Relaxed structures: Pnnm RuP2(010) on Pnma LaRhO3(110)

4 cells of RuP2(010) on 1 of LaRhO3(110), with [001] along [001]; the film is strained by −4.6% and −4.6% in the plane and +1.5% along its normal. The learned potential PET-MAD placed the film on the substrate, for up to three pairs of terminations. DFT then relaxed up to 6 Å on each side of the interface, with the rest of the substrate held and the rest of the film rigid, and the same atoms of each slab alone.

The interface (20 La, 60 O, 64 P, 20 Rh and 32 Ru atoms), relaxed in r2SCAN+rVV10:
196
Lattice="5.5137 0 0 0 9.7387 0 0 0 60.48" pbc="T T F"
O 1.539 5.68 7.005
Rh 0.21 6.913 7.002
O 0.368 8.795 7.17
La 5.509 3.323 7.391
O 4.051 1.091 7.611
O 1.341 1.518 7.598
O 3.324 3.775 7.651
La 2.811 8.91 7.789
O 4.046 6.736 7.89
Rh 0.072 0.422 8.627
Rh 2.7 5.397 8.603
O 1.062 4.32 9.284
La 2.741 2.343 9.48
O 2.105 7.171 9.583
O 1.748 0.129 9.812
O 5.099 2.085 9.797
O 4.41 8.938 9.84
La 5.365 6.788 10.071
O 3.853 4.762 10.247
Rh 0.015 3.713 10.952
Rh 2.739 8.556 10.953
O 1.68 2.713 11.642
La 0.083 0.633 11.824
O 0.537 5.375 11.999
O 3.834 7.25 12.106
O 1.078 8.216 12.104
O 3.294 0.352 12.211
La 2.84 5.094 12.386
O 4.436 3.012 12.564
Rh 2.757 2.023 13.262
Rh 0 6.893 13.262
O 1.078 1.034 13.96
La 2.674 8.691 14.139
O 2.22 3.695 14.314
O 4.436 5.569 14.421
O 1.679 6.535 14.419
O 4.977 8.41 14.526
La 5.431 3.414 14.701
O 3.834 1.332 14.879
Rh 0 0.343 15.577
Rh 2.757 5.212 15.577
O 1.679 9.093 16.275
La 0.083 7.011 16.454
O 0.537 2.014 16.629
O 3.834 3.889 16.735
O 1.078 4.855 16.734
O 3.294 6.73 16.841
La 2.84 1.734 17.016
O 4.436 9.39 17.194
Rh 0 3.532 17.892
Rh 2.757 8.401 17.892
O 1.078 7.412 18.59
La 2.674 5.33 18.769
O 2.22 0.334 18.944
O 1.679 3.175 19.049
O 4.436 2.209 19.05
O 4.977 5.05 19.155
La 5.431 0.053 19.331
O 3.834 7.71 19.509
Rh 2.757 1.852 20.207
Rh 0 6.721 20.207
O 1.679 5.732 20.905
La 0.083 3.65 21.083
O 0.537 8.392 21.259
O 3.834 0.529 21.365
O 1.078 1.495 21.364
O 3.294 3.369 21.47
La 2.84 8.112 21.645
O 4.436 6.03 21.824
Rh 0 0.172 22.522
Rh 2.757 5.041 22.522
O 1.078 4.052 23.22
La 2.674 1.97 23.398
O 2.22 6.712 23.573
O 4.436 8.587 23.68
O 1.679 9.553 23.678
O 4.977 1.66 23.821
La 5.429 6.429 23.971
O 3.843 4.328 24.123
Rh 0.001 3.362 24.846
Rh 2.741 8.245 24.832
O 1.68 2.386 25.495
La 0 0.227 25.779
O 0.498 5.029 25.879
O 3.815 6.926 25.965
O 1.062 7.888 25.974
O 3.177 0.018 26.149
La 2.826 4.789 26.278
O 4.444 2.664 26.464
Rh 2.627 1.78 27.106
Rh 5.437 6.596 27.174
O 1.048 0.859 27.819
O 1.715 6.242 28.011
La 2.594 8.414 28.041
O 2.179 3.392 28.206
O 4.396 5.222 28.201
O 4.898 8.158 28.225
La 5.476 2.993 28.496
O 3.964 1.157 29.616
Rh 2.731 5.404 29.554
P 1.28 0.598 30.958
P 3.975 0.554 31.034
P 1.034 5.542 30.972
P 4.325 5.56 31.028
Ru 2.656 3.79 31.862
Ru 2.625 8.58 31.898
Ru 5.407 8.688 31.892
Ru 5.401 3.708 31.969
P 1.31 2.077 32.598
P 3.987 2.102 32.606
P 1.222 6.949 32.645
P 4.057 6.97 32.65
P 2.641 4.479 33.975
P 2.63 9.342 34.014
P 5.406 9.372 34.003
P 5.39 4.452 34.051
Ru 1.269 1.283 34.83
Ru 4.012 1.258 34.803
Ru 1.259 6.133 34.82
Ru 4.018 6.147 34.827
P 5.389 2.932 35.609
P 2.646 2.959 35.574
P 2.635 7.813 35.589
P 5.4 7.824 35.578
P 1.261 0.519 37.035
P 4.018 0.519 37.035
P 1.261 5.388 37.035
P 4.018 5.388 37.035
Ru 2.639 3.714 37.813
Ru 5.396 3.714 37.813
Ru 2.639 8.583 37.813
Ru 5.396 8.583 37.813
P 1.262 2.04 38.592
P 4.019 2.04 38.592
P 1.262 6.909 38.592
P 4.019 6.909 38.592
P 2.643 4.473 40.024
P 5.399 4.473 40.024
P 2.643 9.343 40.024
P 5.399 9.343 40.024
Ru 1.264 1.277 40.8
Ru 4.021 1.277 40.8
Ru 1.264 6.146 40.8
Ru 4.021 6.146 40.8
P 2.64 2.953 41.581
P 5.397 2.953 41.581
P 2.64 7.822 41.581
P 5.397 7.822 41.581
P 1.261 0.519 43.014
P 4.018 0.519 43.014
P 1.261 5.388 43.014
P 4.018 5.388 43.014
Ru 2.639 3.714 43.792
Ru 5.396 3.714 43.792
Ru 2.639 8.583 43.792
Ru 5.396 8.583 43.792
P 1.262 2.04 44.571
P 4.019 2.04 44.571
P 1.262 6.909 44.571
P 4.019 6.909 44.571
P 2.643 4.473 46.003
P 5.399 4.473 46.003
P 2.643 9.343 46.003
P 5.399 9.343 46.003
Ru 1.264 1.277 46.779
Ru 4.021 1.277 46.779
Ru 1.264 6.146 46.779
Ru 4.021 6.146 46.779
P 2.64 2.953 47.56
P 5.397 2.953 47.56
P 2.64 7.822 47.56
P 5.397 7.822 47.56
P 1.265 0.521 49.004
P 4.021 0.521 49.004
P 1.265 5.39 49.004
P 4.021 5.39 49.004
Ru 2.642 3.718 49.756
Ru 5.398 3.718 49.756
Ru 2.642 8.587 49.756
Ru 5.398 8.587 49.756
P 1.264 2.055 50.57
P 4.021 2.055 50.57
P 1.264 6.925 50.57
P 4.021 6.925 50.57
P 2.643 4.493 51.969
P 5.4 4.493 51.969
P 2.643 9.362 51.969
P 5.4 9.362 51.969
Ru 1.263 1.317 52.669
Ru 4.02 1.317 52.669
Ru 1.263 6.186 52.669
Ru 4.02 6.186 52.669
P 2.636 3.044 53.598
P 5.393 3.044 53.598
P 2.636 7.914 53.598
P 5.393 7.914 53.598

The strained slab of Pnnm RuP2(010) alone (64 P and 32 Ru atoms), relaxed in r2SCAN+rVV10:
96
Lattice="5.5137 0 0 0 9.7387 0 0 0 35.84" pbc="T T F"
P 1.225 0.546 6.566
P 3.981 0.546 6.566
P 1.225 5.415 6.566
P 3.983 5.415 6.566
Ru 2.604 3.726 7.564
Ru 5.36 3.727 7.564
Ru 2.603 8.596 7.564
Ru 5.36 8.596 7.564
P 1.225 1.993 8.206
P 3.982 1.993 8.206
P 1.225 6.862 8.206
P 3.981 6.862 8.206
P 2.604 4.43 9.648
P 5.36 4.43 9.648
P 2.602 9.3 9.648
P 5.359 9.3 9.648
Ru 1.224 1.228 10.444
Ru 3.981 1.228 10.444
Ru 1.225 6.097 10.444
Ru 3.982 6.097 10.444
P 2.602 2.9 11.213
P 5.359 2.9 11.214
P 2.603 7.769 11.213
P 5.36 7.769 11.213
P 1.223 0.478 12.657
P 3.98 0.478 12.657
P 1.223 5.347 12.657
P 3.98 5.347 12.657
Ru 2.601 3.673 13.435
Ru 5.358 3.673 13.435
Ru 2.601 8.542 13.435
Ru 5.358 8.542 13.435
P 1.224 1.999 14.214
P 3.981 1.999 14.214
P 1.224 6.868 14.214
P 3.981 6.868 14.214
P 2.604 4.432 15.646
P 5.361 4.432 15.646
P 2.604 9.302 15.646
P 5.361 9.302 15.646
Ru 1.226 1.236 16.422
Ru 3.982 1.236 16.422
Ru 1.226 6.105 16.422
Ru 3.982 6.105 16.422
P 2.602 2.912 17.203
P 5.359 2.912 17.203
P 2.602 7.781 17.203
P 5.359 7.781 17.203
P 1.223 0.478 18.636
P 3.98 0.478 18.636
P 1.223 5.347 18.636
P 3.98 5.347 18.636
Ru 2.601 3.673 19.414
Ru 5.358 3.673 19.414
Ru 2.601 8.542 19.414
Ru 5.358 8.542 19.414
P 1.224 1.999 20.193
P 3.981 1.999 20.193
P 1.224 6.868 20.193
P 3.981 6.868 20.193
P 2.604 4.432 21.625
P 5.361 4.432 21.625
P 2.604 9.302 21.625
P 5.361 9.302 21.625
Ru 1.226 1.236 22.401
Ru 3.982 1.236 22.401
Ru 1.226 6.105 22.401
Ru 3.982 6.105 22.401
P 2.602 2.912 23.182
P 5.359 2.912 23.182
P 2.602 7.781 23.182
P 5.359 7.781 23.182
P 1.227 0.48 24.626
P 3.984 0.48 24.626
P 1.227 5.349 24.626
P 3.984 5.349 24.626
Ru 2.604 3.677 25.378
Ru 5.36 3.677 25.378
Ru 2.604 8.546 25.378
Ru 5.36 8.546 25.378
P 1.226 2.014 26.192
P 3.983 2.014 26.192
P 1.226 6.883 26.192
P 3.983 6.883 26.192
P 2.605 4.452 27.591
P 5.362 4.452 27.591
P 2.605 9.321 27.591
P 5.362 9.321 27.591
Ru 1.225 1.276 28.291
Ru 3.982 1.276 28.291
Ru 1.225 6.145 28.291
Ru 3.982 6.145 28.291
P 2.598 3.003 29.22
P 5.355 3.003 29.22
P 2.598 7.873 29.22
P 5.355 7.873 29.22
